Relaxed structures: NbBSe

In NbBSe, every Se atom was replaced by S or Te. Each began in the structure of NbBSe, and the atoms and the lattice relaxed within its symmetry.

NbBSe (R-3m), relaxed in optB86b-vdW (VASP):
{"group": "R-3m", "cell": {"a": 3.238, "c": 29.855}, "sites": [["B", "6c", 0, 0, 0.3336], ["Nb", "6c", 0, 0, 0.0525], ["Se", "6c", 0, 0, 0.2203]]}

NbBSe (R-3m), relaxed in SCAN+rVV10 (VASP):
{"group": "R-3m", "cell": {"a": 3.238, "c": 29.949}, "sites": [["B", "6c", 0, 0, 0.3337], ["Nb", "6c", 0, 0, 0.0522], ["Se", "6c", 0, 0, 0.2215]]}

NbBSe (R-3m), relaxed in r2SCAN+D3(BJ)-ATM (our DFT code):
{"group": "R-3m", "cell": {"a": 3.244, "c": 29.936}, "sites": [["B", "6c", 0, 0, 0.3336], ["Nb", "6c", 0, 0, 0.0521], ["Se", "6c", 0, 0, 0.2216]]}

NbBSe (R-3m), relaxed in LDA (SIESTA):
{"group": "R-3m", "cell": {"a": 3.212, "c": 29.298}, "sites": [["B", "6c", 0, 0, 0.3335], ["Nb", "6c", 0, 0, 0.0528], ["Se", "6c", 0, 0, 0.2189]]}

NbBS (R-3m), relaxed in rVV10 (our DFT code):
{"group": "R-3m", "cell": {"a": 3.221, "c": 28.726}, "sites": [["B", "6c", 0, 0, 0.3335], ["Nb", "6c", 0, 0, 0.0557], ["S", "6c", 0, 0, 0.2198]]}

NbBS (R-3m), relaxed in SCAN+rVV10 (VASP):
{"group": "R-3m", "cell": {"a": 3.193, "c": 28.732}, "sites": [["B", "6c", 0, 0, 0.3336], ["Nb", "6c", 0, 0, 0.0553], ["S", "6c", 0, 0, 0.2213]]}

NbBS (R-3m), relaxed in r2SCAN+D3(BJ)-ATM (our DFT code):
{"group": "R-3m", "cell": {"a": 3.198, "c": 28.673}, "sites": [["B", "6c", 0, 0, 0.3336], ["Nb", "6c", 0, 0, 0.0552], ["S", "6c", 0, 0, 0.2211]]}

NbBS (R-3m), relaxed in LDA (SIESTA):
{"group": "R-3m", "cell": {"a": 3.161, "c": 27.895}, "sites": [["B", "6c", 0, 0, 0.3334], ["Nb", "6c", 0, 0, 0.0564], ["S", "6c", 0, 0, 0.2182]]}

NbBTe (R-3m), relaxed in rVV10 (our DFT code):
{"group": "R-3m", "cell": {"a": 3.348, "c": 32.342}, "sites": [["B", "6c", 0, 0, 0.3337], ["Nb", "6c", 0, 0, 0.0471], ["Te", "6c", 0, 0, 0.2216]]}

NbBTe (R-3m), relaxed in optB86b-vdW (VASP):
{"group": "R-3m", "cell": {"a": 3.316, "c": 31.869}, "sites": [["B", "6c", 0, 0, 0.3336], ["Nb", "6c", 0, 0, 0.0477], ["Te", "6c", 0, 0, 0.2209]]}

NbBTe (R-3m), relaxed in SCAN+rVV10 (VASP):
{"group": "R-3m", "cell": {"a": 3.3, "c": 32.17}, "sites": [["B", "6c", 0, 0, 0.3337], ["Nb", "6c", 0, 0, 0.0473], ["Te", "6c", 0, 0, 0.2226]]}

NbBTe (R-3m), relaxed in r2SCAN+D3(BJ)-ATM (our DFT code):
{"group": "R-3m", "cell": {"a": 3.318, "c": 32.12}, "sites": [["B", "6c", 0, 0, 0.3337], ["Nb", "6c", 0, 0, 0.0471], ["Te", "6c", 0, 0, 0.2226]]}

NbBTe (R-3m), relaxed in HSE06+D3(BJ) (our DFT code):
{"group": "R-3m", "cell": {"a": 3.256, "c": 30.52}, "sites": [["B", "6c", 0, 0, 0.3336], ["Nb", "6c", 0, 0, 0.0492], ["Te", "6c", 0, 0, 0.2178]]}

NbBTe (R-3m), relaxed in LDA (SIESTA):
{"group": "R-3m", "cell": {"a": 3.294, "c": 31.304}, "sites": [["B", "6c", 0, 0, 0.3336], ["Nb", "6c", 0, 0, 0.0479], ["Te", "6c", 0, 0, 0.2198]]}

NbBS (R-3m), held on the lattice of NbBSe, relaxed in r2SCAN+D3(BJ) (our DFT code):
{"group": "R-3m", "cell": {"a": 3.238, "c": 29.658}, "sites": [["B", "6c", 0, 0, 0.3336], ["Nb", "6c", 0, 0, 0.0532], ["S", "6c", 0, 0, 0.2254]]}

NbBS (R-3m), held on the lattice of NbBSe, relaxed in rVV10 (our DFT code):
{"group": "R-3m", "cell": {"a": 3.267, "c": 30.083}, "sites": [["B", "6c", 0, 0, 0.3336], ["Nb", "6c", 0, 0, 0.0529], ["S", "6c", 0, 0, 0.2254]]}

NbBS (R-3m), held on the lattice of NbBSe, relaxed in SCAN+rVV10 (VASP):
{"group": "R-3m", "cell": {"a": 3.238, "c": 29.95}, "sites": [["B", "6c", 0, 0, 0.3337], ["Nb", "6c", 0, 0, 0.0528], ["S", "6c", 0, 0, 0.2263]]}

NbBS (R-3m), held on the lattice of NbBSe, relaxed in r2SCAN+D3(BJ)-ATM (our DFT code):
{"group": "R-3m", "cell": {"a": 3.244, "c": 29.94}, "sites": [["B", "6c", 0, 0, 0.3337], ["Nb", "6c", 0, 0, 0.0526], ["S", "6c", 0, 0, 0.2265]]}

NbBS (R-3m), held on the lattice of NbBSe, relaxed in LDA (SIESTA):
{"group": "R-3m", "cell": {"a": 3.212, "c": 29.29}, "sites": [["B", "6c", 0, 0, 0.3335], ["Nb", "6c", 0, 0, 0.0534], ["S", "6c", 0, 0, 0.2245]]}
